Relaxed structures from a DFT study of one Na atom on free-standing monolayer 1H-MoS2 with two neighbouring empty S columns

They can include metastable forms and reference structures, such as a clean host or a free molecule. Learned potentials proposed many of the starting structures, and made any amorphous part.

A slab (Mo27NaS50, net moment 1 μB), relaxed in r2SCAN+rVV10:
78
Lattice="14.2758 8.2421 0 -14.2758 8.2421 0 0 0 17" pbc="T T F"
S -2.328 4.013 6.308
S 0.754 4.003 6.307
S -5.543 4.109 6.318
S 3.937 4.072 6.324
S -3.964 6.846 6.317
S -0.793 6.85 6.311
S 2.375 6.836 6.316
S -10.46 6.897 6.325
S -7.178 6.872 6.319
S 5.562 6.863 6.323
S 8.792 6.885 6.322
S -12.106 9.489 6.3
S -8.788 9.61 6.324
S -5.56 9.617 6.323
S -2.365 9.636 6.315
S 0.794 9.626 6.312
S 3.957 9.631 6.318
S 7.175 9.618 6.32
S 10.452 9.605 6.302
S -7.133 12.363 6.322
S -3.92 12.395 6.32
S 5.525 12.375 6.32
S -0.73 12.47 6.305
S 2.298 12.464 6.318
S -2.17 15.205 6.267
Mo -2.185 2.175 7.837
Mo 0.615 2.177 7.842
Mo -0.687 15.994 7.835
Mo 3.872 2.239 7.872
Mo -7.151 5.035 7.869
Mo -3.947 4.994 7.865
Mo -0.786 4.988 7.855
Mo 2.359 4.985 7.868
Mo 5.541 5.018 7.872
Mo -12.119 7.715 7.862
Mo -8.792 7.788 7.869
Mo -5.564 7.773 7.869
Mo -2.374 7.782 7.864
Mo 0.792 7.776 7.863
Mo 3.961 7.782 7.869
Mo 7.176 7.784 7.869
Mo 10.43 7.804 7.86
Mo -7.165 10.525 7.871
Mo 5.558 10.537 7.868
Mo 8.787 10.524 7.866
Mo -3.952 10.551 7.868
Mo -0.77 10.572 7.863
Mo 2.355 10.567 7.864
Mo -5.519 13.291 7.869
Mo -2.307 13.345 7.864
Mo 3.908 13.312 7.865
Mo 0.757 13.484 7.856
S 2.143 1.252 9.428
S -2.318 4.001 9.398
S 0.741 3.994 9.407
S -5.542 4.109 9.416
S 3.935 4.075 9.417
S -3.96 6.845 9.413
S -0.793 6.845 9.409
S 2.371 6.839 9.416
S -10.466 6.897 9.406
S -7.178 6.871 9.418
S 5.562 6.866 9.416
S 8.799 6.888 9.41
S -8.788 9.608 9.417
S -5.556 9.617 9.416
S -2.361 9.635 9.414
S 0.793 9.626 9.414
S 3.953 9.634 9.415
S 7.177 9.619 9.416
S 10.477 9.605 9.409
S -7.13 12.364 9.418
S -3.915 12.397 9.413
S 5.521 12.377 9.415
S -0.726 12.472 9.416
S 2.292 12.465 9.404
S -2.146 15.219 9.441
Na -0.808 1.688 10.733

A slab (Mo27NaS50, net moment 1 μB), relaxed in r2SCAN+rVV10:
78
Lattice="14.2758 8.2421 0 -14.2758 8.2421 0 0 0 17" pbc="T T F"
S 2.164 1.259 6.3
S -2.335 4.001 6.319
S 0.741 3.979 6.325
S -5.545 4.118 6.313
S 3.926 4.07 6.325
S 7.137 4.127 6.324
S -0.798 6.841 6.321
S 2.36 6.833 6.32
S -10.435 6.896 6.308
S -7.17 6.883 6.317
S -3.959 6.855 6.319
S 5.547 6.863 6.323
S 8.772 6.893 6.321
S 12.08 7.002 6.267
S -8.783 9.618 6.325
S -5.554 9.629 6.324
S -2.361 9.648 6.321
S 0.784 9.631 6.318
S 3.944 9.63 6.318
S 7.161 9.62 6.315
S 10.433 9.618 6.306
S -3.921 12.414 6.323
S 5.533 12.375 6.311
S -0.735 12.493 6.302
S 2.309 12.464 6.309
Mo -12.087 7.691 7.843
Mo 13.506 7.886 7.835
Mo 0.786 13.506 7.837
Mo 0.619 2.134 7.862
Mo -2.221 2.156 7.856
Mo 3.873 2.236 7.873
Mo -7.148 5.041 7.864
Mo -3.949 4.999 7.864
Mo -0.796 4.973 7.866
Mo 2.346 4.978 7.87
Mo 5.53 5.018 7.872
Mo 8.748 5.061 7.87
Mo -8.782 7.794 7.869
Mo -5.559 7.783 7.87
Mo -2.374 7.789 7.869
Mo 0.782 7.776 7.87
Mo 3.947 7.781 7.869
Mo 7.158 7.788 7.869
Mo 10.401 7.815 7.864
Mo -7.162 10.533 7.873
Mo 5.55 10.539 7.864
Mo 8.768 10.533 7.864
Mo -3.95 10.566 7.87
Mo -0.771 10.592 7.867
Mo 2.349 10.571 7.865
Mo 3.924 13.312 7.856
Mo -2.306 13.373 7.861
S -2.336 3.996 9.404
S 0.738 3.974 9.407
S -5.545 4.117 9.415
S 3.924 4.072 9.418
S 7.14 4.129 9.419
S -3.958 6.85 9.416
S -0.799 6.837 9.415
S 2.359 6.834 9.419
S -10.449 6.889 9.408
S -7.17 6.877 9.417
S 5.548 6.866 9.416
S 8.776 6.897 9.414
S 12.103 7.015 9.442
S -12.122 9.475 9.428
S -8.782 9.614 9.418
S -5.551 9.627 9.417
S -2.36 9.649 9.417
S 0.785 9.632 9.416
S 3.945 9.634 9.414
S 7.161 9.624 9.415
S 10.436 9.621 9.416
S -3.914 12.419 9.411
S 5.528 12.377 9.41
S -0.722 12.514 9.41
S 2.303 12.479 9.398
Na 1.053 14.944 10.733

A slab (Mo27NaS50, net moment 1 μB), relaxed in r2SCAN+rVV10:
78
Lattice="14.2758 8.2421 0 -14.2758 8.2421 0 0 0 17" pbc="T T F"
S 0.821 0.547 6.29
S 0.767 3.977 6.342
S -5.523 4.154 6.339
S -2.321 4.184 6.3
S 4.007 4.189 6.256
S 7.209 4.165 6.316
S 2.413 6.842 6.337
S -10.482 6.926 6.318
S -7.182 6.908 6.347
S -3.954 6.908 6.328
S -0.758 6.888 6.331
S 5.635 6.92 6.321
S 8.868 6.933 6.341
S -8.709 9.624 6.264
S -5.51 9.648 6.317
S -2.328 9.641 6.325
S 0.845 9.615 6.333
S 4.014 9.627 6.328
S 7.222 9.658 6.331
S 10.51 9.675 6.342
S -3.866 12.406 6.327
S -0.684 12.405 6.31
S 2.384 12.401 6.323
S 5.551 12.396 6.342
S -2.139 15.173 6.312
Mo 4.085 2.405 7.796
Mo 0.195 2.251 7.886
Mo -2.188 2.469 7.89
Mo 2.428 4.979 7.87
Mo -7.133 5.063 7.886
Mo -3.952 5.089 7.889
Mo -0.762 5.069 7.897
Mo 5.607 5.08 7.854
Mo -12.175 7.473 7.897
Mo -8.821 7.848 7.87
Mo -5.549 7.826 7.878
Mo -2.35 7.814 7.887
Mo 0.83 7.786 7.885
Mo 4.018 7.792 7.879
Mo 7.237 7.827 7.878
Mo 10.509 7.839 7.881
Mo -0.733 10.545 7.885
Mo 2.423 10.535 7.888
Mo 5.598 10.55 7.887
Mo -7.112 10.552 7.851
Mo -3.912 10.565 7.876
Mo 8.816 10.568 7.886
Mo -5.458 13.321 7.869
Mo -2.244 13.318 7.88
Mo 0.841 13.314 7.888
Mo 3.938 13.319 7.895
Mo -0.419 15.711 7.891
S 0.784 3.979 9.444
S 3.997 4.142 9.429
S -5.526 4.153 9.437
S 7.199 4.158 9.403
S 2.419 6.835 9.418
S -7.186 6.921 9.409
S -3.961 6.915 9.442
S -0.757 6.899 9.448
S 5.633 6.898 9.422
S 8.863 6.923 9.41
S -2.336 9.647 9.44
S 0.843 9.613 9.439
S 4.015 9.618 9.442
S 7.222 9.649 9.437
S -8.763 9.658 9.417
S -5.531 9.658 9.422
S 10.506 9.667 9.43
S -3.876 12.406 9.422
S 5.558 12.392 9.437
S 0.775 0.528 9.526
S -2.326 4.181 9.484
S -10.464 6.937 9.466
S -0.692 12.405 9.458
S 2.38 12.399 9.457
S -2.156 15.164 9.452
Na 2.83 1.914 10.744

A slab (Mo27NaS50, net moment 1 μB), relaxed in r2SCAN+rVV10:
78
Lattice="14.2758 8.2421 0 -14.2758 8.2421 0 0 0 17" pbc="T T F"
Na 2.39 2.842 5.932
S 0.698 4.044 7.821
S -5.539 4.144 7.843
S -2.374 4.102 7.842
S 3.948 4.071 7.846
S -10.415 6.827 7.811
S -7.169 6.897 7.848
S -8.781 9.62 7.829
S 3.987 9.593 7.844
S 7.195 9.612 7.841
S 10.442 9.654 7.832
S 5.58 12.341 7.83
S 2.392 12.371 7.821
S 2.373 6.832 7.858
S -3.97 6.908 7.853
S -0.811 6.892 7.857
S 5.594 6.858 7.854
S 8.853 6.914 7.873
S 12.246 7.072 7.934
S 0.796 9.627 7.859
S -5.536 9.67 7.866
S -2.356 9.681 7.867
S -7.089 12.389 7.867
S -3.838 12.468 7.903
S -0.687 12.495 7.872
S -12.25 9.377 8.005
Mo -10.403 10.464 9.343
Mo -2.28 2.303 9.401
Mo 0.433 2.261 9.425
Mo -7.14 5.046 9.391
Mo -0.817 5.037 9.401
Mo 2.344 4.966 9.393
Mo 5.563 5.022 9.403
Mo -3.968 5.063 9.402
Mo 8.798 5.086 9.421
Mo -12.104 7.366 9.404
Mo -8.801 7.801 9.377
Mo -5.566 7.818 9.404
Mo -2.383 7.828 9.414
Mo 0.791 7.781 9.405
Mo 3.985 7.759 9.399
Mo 7.204 7.791 9.401
Mo 10.472 7.873 9.421
Mo -7.157 10.55 9.405
Mo 2.401 10.515 9.399
Mo 5.588 10.514 9.395
Mo -3.927 10.599 9.425
Mo -0.754 10.586 9.418
Mo 8.776 10.554 9.394
Mo 3.989 13.247 9.387
Mo 0.964 13.385 9.393
Mo -2.222 13.42 9.459
Mo 13.574 8.226 9.558
S 3.921 4.031 10.909
S -5.549 4.143 10.949
S 2.38 6.817 10.943
S -7.19 6.899 10.936
S 5.588 6.856 10.948
S -8.827 9.616 10.915
S 0.725 4.013 10.978
S -2.366 4.1 10.963
S 7.165 4.142 10.953
S -10.435 6.84 10.962
S -3.979 6.9 10.962
S -0.802 6.879 10.96
S 8.83 6.927 10.954
S 12.13 7.092 11.044
S 0.811 9.62 10.958
S 3.991 9.596 10.953
S 7.192 9.619 10.952
S -5.555 9.658 10.956
S -2.353 9.672 10.975
S 10.429 9.679 10.964
S 5.576 12.347 10.95
S 2.407 12.384 10.968
S -3.868 12.453 10.973
S -0.646 12.489 10.965
S -13.172 8.813 11.068

A slab (Mo27NaS50, net moment 1 μB), relaxed in r2SCAN+rVV10:
78
Lattice="14.2758 8.2421 0 -14.2758 8.2421 0 0 0 17" pbc="T T F"
Na -0.916 1.34 6.276
S 0.708 4.041 7.457
S -5.539 4.122 7.485
S -2.348 4.133 7.458
S 3.947 4.068 7.456
S -10.436 6.841 7.459
S 2.396 6.824 7.476
S -7.182 6.885 7.483
S -3.976 6.894 7.472
S -0.792 6.902 7.464
S 5.61 6.857 7.488
S 8.881 6.92 7.526
S -8.798 9.622 7.461
S -5.554 9.649 7.476
S 0.826 9.613 7.471
S 4 9.599 7.479
S 7.211 9.609 7.491
S 10.509 9.637 7.505
S -2.358 9.655 7.466
S 5.554 12.349 7.485
S -7.098 12.382 7.488
S -3.871 12.434 7.492
S -0.693 12.436 7.46
S 2.367 12.388 7.471
S 2 1.192 7.638
S -2.03 15.281 7.553
Mo 3.862 2.239 8.965
Mo -2.183 2.403 9.049
Mo -7.143 5.04 9.03
Mo 2.365 4.962 9.01
Mo 5.56 5.014 9.029
Mo -3.965 5.062 9.029
Mo -0.801 5.077 9.028
Mo -8.813 7.796 9.019
Mo -5.569 7.809 9.024
Mo -2.377 7.819 9.023
Mo 0.808 7.778 9.02
Mo 3.994 7.759 9.028
Mo 7.22 7.785 9.045
Mo -7.161 10.538 9.027
Mo 2.403 10.52 9.03
Mo 5.591 10.513 9.038
Mo 8.803 10.539 9.04
Mo -3.935 10.573 9.024
Mo -0.75 10.552 9.021
Mo -5.476 13.308 9.042
Mo 0.842 13.349 9.033
Mo 3.945 13.27 9.037
Mo -2.233 13.351 9.042
Mo 0.348 2.323 9.086
Mo -12.094 7.505 9.061
Mo 10.516 7.835 9.085
Mo -0.359 15.82 9.197
S 3.925 4.03 10.54
S -8.834 9.622 10.54
S -5.538 4.132 10.582
S 0.722 4.05 10.614
S -2.342 4.152 10.616
S 2.392 6.812 10.564
S 5.593 6.849 10.579
S -10.439 6.872 10.613
S -7.186 6.895 10.568
S -3.974 6.899 10.58
S -0.79 6.906 10.583
S 8.85 6.9 10.593
S -5.555 9.646 10.572
S 0.819 9.606 10.577
S 3.992 9.593 10.586
S 7.208 9.614 10.594
S -2.356 9.654 10.578
S 10.496 9.67 10.596
S -7.11 12.371 10.576
S -3.872 12.41 10.577
S -0.688 12.415 10.591
S 2.363 12.389 10.596
S 5.558 12.355 10.586
S 1.003 0.643 10.724
S -2.086 15.168 10.677

A slab (Mo27NaS50, net moment 1 μB), relaxed in r2SCAN+rVV10:
78
Lattice="14.2758 8.2421 0 -14.2758 8.2421 0 0 0 17" pbc="T T F"
Na -1.228 1.88 6.201
S 0.835 0.549 7.586
S 0.754 3.963 7.642
S 3.99 4.135 7.611
S -5.536 4.152 7.642
S -2.337 4.188 7.609
S 2.413 6.823 7.648
S -10.464 6.921 7.615
S -3.967 6.91 7.638
S -0.761 6.891 7.633
S 5.627 6.893 7.641
S -8.748 9.64 7.627
S -5.531 9.647 7.645
S -2.339 9.637 7.634
S 0.841 9.606 7.635
S 4.01 9.614 7.63
S 7.217 9.643 7.636
S -3.879 12.398 7.646
S -0.691 12.397 7.618
S 2.378 12.394 7.62
S 5.551 12.387 7.641
S -2.138 15.169 7.623
S -7.19 6.914 7.664
S 8.864 6.915 7.662
S 10.511 9.66 7.651
S -7.086 12.389 7.656
Mo 0.195 2.255 9.221
Mo 4.089 2.397 9.219
Mo -2.208 2.471 9.218
Mo 2.422 4.961 9.189
Mo -7.141 5.058 9.191
Mo -3.964 5.087 9.195
Mo -0.771 5.067 9.193
Mo 5.591 5.068 9.199
Mo -12.154 7.46 9.187
Mo -8.826 7.845 9.197
Mo -5.554 7.821 9.196
Mo -2.355 7.808 9.192
Mo 0.829 7.779 9.188
Mo 4.014 7.782 9.187
Mo 7.233 7.818 9.191
Mo 10.511 7.828 9.197
Mo -7.122 10.538 9.205
Mo -0.736 10.536 9.189
Mo 2.42 10.528 9.187
Mo 5.594 10.542 9.187
Mo -3.917 10.558 9.194
Mo 8.809 10.564 9.188
Mo -5.466 13.31 9.196
Mo -2.246 13.313 9.189
Mo 0.84 13.308 9.19
Mo 3.936 13.308 9.188
Mo -0.403 15.708 9.2
S 0.764 3.982 10.748
S -5.535 4.147 10.74
S 7.192 4.153 10.743
S 2.414 6.825 10.727
S -7.19 6.907 10.726
S 5.626 6.903 10.742
S 8.862 6.918 10.727
S -2.334 9.638 10.75
S 0.843 9.606 10.741
S 4.01 9.614 10.744
S 7.216 9.647 10.741
S 10.492 9.662 10.744
S -3.873 12.4 10.74
S 5.549 12.385 10.737
S 0.843 0.541 10.799
S -2.334 4.195 10.797
S 3.991 4.159 10.792
S -10.475 6.916 10.766
S -3.963 6.908 10.752
S -0.758 6.892 10.75
S -8.732 9.627 10.788
S -5.521 9.645 10.752
S -0.691 12.397 10.762
S 2.379 12.392 10.757
S -2.138 15.162 10.766

A slab (Mo27NaS50, net moment 1 μB), relaxed in r2SCAN+rVV10:
78
Lattice="14.2758 8.2421 0 -14.2758 8.2421 0 0 0 17" pbc="T T F"
S -2.361 4.145 6.225
S 0.715 4.051 6.24
S 3.95 4.078 6.25
S -10.436 6.847 6.246
S -5.55 4.125 6.274
S 7.173 4.148 6.286
S 2.392 6.83 6.273
S -7.185 6.891 6.274
S -3.981 6.902 6.26
S -0.795 6.907 6.251
S 5.602 6.865 6.287
S 8.863 6.921 6.317
S -8.791 9.635 6.252
S 0.818 9.62 6.267
S 3.991 9.605 6.278
S 7.198 9.616 6.287
S 10.465 9.633 6.276
S -5.555 9.657 6.271
S -2.363 9.662 6.263
S -3.877 12.44 6.292
S -0.708 12.445 6.257
S 2.355 12.397 6.263
S 5.544 12.356 6.281
S -2.048 15.279 6.348
S 2.038 1.21 6.424
Mo 3.869 2.249 7.756
Mo 0.338 2.303 7.818
Mo -2.2 2.384 7.775
Mo -7.151 5.048 7.823
Mo 2.363 4.966 7.805
Mo 5.557 5.022 7.829
Mo -3.973 5.065 7.811
Mo -0.804 5.075 7.806
Mo -12.093 7.536 7.835
Mo -8.813 7.805 7.809
Mo -5.572 7.814 7.818
Mo -2.381 7.821 7.815
Mo 0.802 7.781 7.814
Mo 3.986 7.766 7.829
Mo 7.211 7.792 7.844
Mo -7.16 10.546 7.823
Mo 2.393 10.53 7.826
Mo 5.581 10.522 7.837
Mo 8.789 10.546 7.832
Mo -3.939 10.578 7.824
Mo -0.756 10.558 7.818
Mo -5.483 13.314 7.841
Mo 3.934 13.281 7.83
Mo -2.246 13.358 7.846
Mo 0.826 13.363 7.821
Mo 10.5 7.838 7.866
Mo -0.372 15.822 7.959
S 3.923 4.037 9.338
S -8.831 9.629 9.333
S 0.707 4.021 9.379
S -5.546 4.142 9.372
S -2.346 4.133 9.37
S 7.162 4.135 9.375
S 2.382 6.814 9.361
S -10.447 6.888 9.394
S -7.191 6.903 9.36
S -3.977 6.898 9.368
S -0.795 6.899 9.37
S 5.586 6.857 9.38
S 8.843 6.907 9.388
S -5.557 9.649 9.369
S 0.812 9.61 9.373
S 3.981 9.603 9.384
S 7.198 9.622 9.391
S -2.36 9.653 9.373
S 10.501 9.672 9.373
S -3.882 12.414 9.378
S -0.694 12.424 9.386
S 2.351 12.405 9.386
S 5.547 12.366 9.38
S 1.003 0.642 9.52
S -2.087 15.189 9.466
Na -1.243 1.714 10.775

A slab (Mo27NaS50, net moment 1 μB), relaxed in r2SCAN+rVV10:
78
Lattice="14.2758 8.2421 0 -14.2758 8.2421 0 0 0 17" pbc="T T F"
Na -0.753 1.525 6.325
S 3.984 4.084 7.411
S -10.468 6.863 7.428
S -8.749 9.615 7.412
S 0.749 4.031 7.486
S -5.508 4.119 7.518
S -3.93 6.843 7.505
S -0.764 6.83 7.519
S -7.157 6.87 7.475
S 2.409 6.867 7.465
S 5.61 6.883 7.467
S 8.851 6.908 7.504
S -12.061 9.49 7.45
S -5.523 9.611 7.462
S -2.327 9.618 7.481
S 0.835 9.619 7.487
S 3.996 9.646 7.487
S 7.207 9.634 7.505
S -7.085 12.371 7.452
S -3.883 12.393 7.47
S -0.68 12.45 7.474
S 2.345 12.442 7.495
S 5.545 12.387 7.503
S -2.101 15.241 7.518
S -2.285 4.036 7.565
S 10.49 9.622 7.557
Mo -12.083 7.666 8.949
Mo -10.373 10.483 8.925
Mo -7.134 5.05 9.046
Mo 2.406 4.996 8.987
Mo 5.578 5.019 8.99
Mo -8.806 7.813 8.984
Mo -5.549 7.785 9.027
Mo 0.832 7.778 9.04
Mo 4.006 7.788 9.02
Mo 7.207 7.787 9.037
Mo -7.14 10.529 8.992
Mo -3.926 10.543 9.016
Mo 5.583 10.549 9.049
Mo -0.736 10.555 9.031
Mo 2.396 10.56 9.045
Mo -5.486 13.288 9.018
Mo -2.269 13.319 9.024
Mo 3.921 13.327 9.046
Mo 0.828 13.436 9.042
Mo 0.838 2.263 9.073
Mo -3.918 5.017 9.077
Mo -0.743 4.998 9.099
Mo -2.346 7.785 9.052
Mo 10.461 7.807 9.085
Mo 8.8 10.531 9.072
Mo -0.544 15.889 9.147
Mo -2.239 2.245 9.171
S 3.959 4.035 10.513
S -8.817 9.624 10.517
S -7.111 12.357 10.548
S -0.566 1.234 10.643
S 0.914 4.047 10.616
S -5.534 4.13 10.612
S 2.431 6.833 10.562
S 5.592 6.845 10.564
S -7.194 6.91 10.561
S -3.956 6.88 10.6
S -0.749 6.873 10.615
S 8.81 6.866 10.589
S -10.516 7.013 10.551
S -5.55 9.63 10.56
S -2.342 9.643 10.585
S 0.827 9.621 10.591
S 3.991 9.623 10.59
S 7.182 9.615 10.601
S -3.894 12.379 10.564
S -0.692 12.436 10.582
S 5.541 12.401 10.596
S 2.343 12.457 10.606
S -2.327 4.093 10.674
S 10.397 9.608 10.662
S -2.175 15.089 10.653
